Relaxed crystal structures

PNCl2 (Cmc21), relaxed in r2SCAN+D4:
{"group": "Cmc2_1", "cell": {"a": 11.504, "b": 6.622, "c": 4.883}, "sites": [["P", "4a", 0, 0.8848, 0], ["N", "4a", 0, 0.9201, 0.3184], ["Cl", "8b", 0.1364, 0.7065, 0.9112]]}

PNCl2 (I-42d), relaxed in r2SCAN+D4:
{"group": "I-42d", "cell": {"a": 12.373, "c": 4.77}, "sites": [["P", "8d", 0.3147, 0.25, 0.125], ["N", "8d", 0.6991, 0.25, 0.125], ["Cl", "16e", 0.4156, 0.3662, 0.2589]]}

PNCl2 (P3121), relaxed in r2SCAN+D4:
{"group": "P3_121", "cell": {"a": 7.744, "c": 5.349}, "sites": [["P", "3a", 0.1749, 0, "1/3"], ["N", "3b", 0.8456, 0, "5/6"], ["Cl", "6c", 0.417, 0.1596, 0.1191]]}

PtN4Cl4 (I4/m), relaxed in r2SCAN+D4:
{"group": "I4/m", "cell": {"a": 7.022, "c": 9.247}, "sites": [["Pt", "2a", 0, 0, 0], ["Cl", "8h", 0.2919, 0.1602, 0], ["N", "4e", 0, 0, 0.2094], ["N", "4e", 0, 0, 0.3278]]}

PNCl2 (Pnma), relaxed in r2SCAN+D4:
{"group": "Pnma", "cell": {"a": 4.884, "b": 11.496, "c": 6.621}, "sites": [["P", "4c", 0.3288, 0.25, 0.1348], ["N", "4c", 0.6472, 0.25, 0.1701], ["Cl", "8d", 0.2403, 0.1135, 0.9563]]}

PNCl2 (Ibca), relaxed in r2SCAN+D4:
{"group": "Ibca", "cell": {"a": 13.784, "b": 11.066, "c": 4.765}, "sites": [["P", "8c", 0.3079, 0, 0.25], ["N", "8d", 0.25, 0.0575, 0], ["Cl", "16f", 0.3978, 0.13, 0.3878]]}
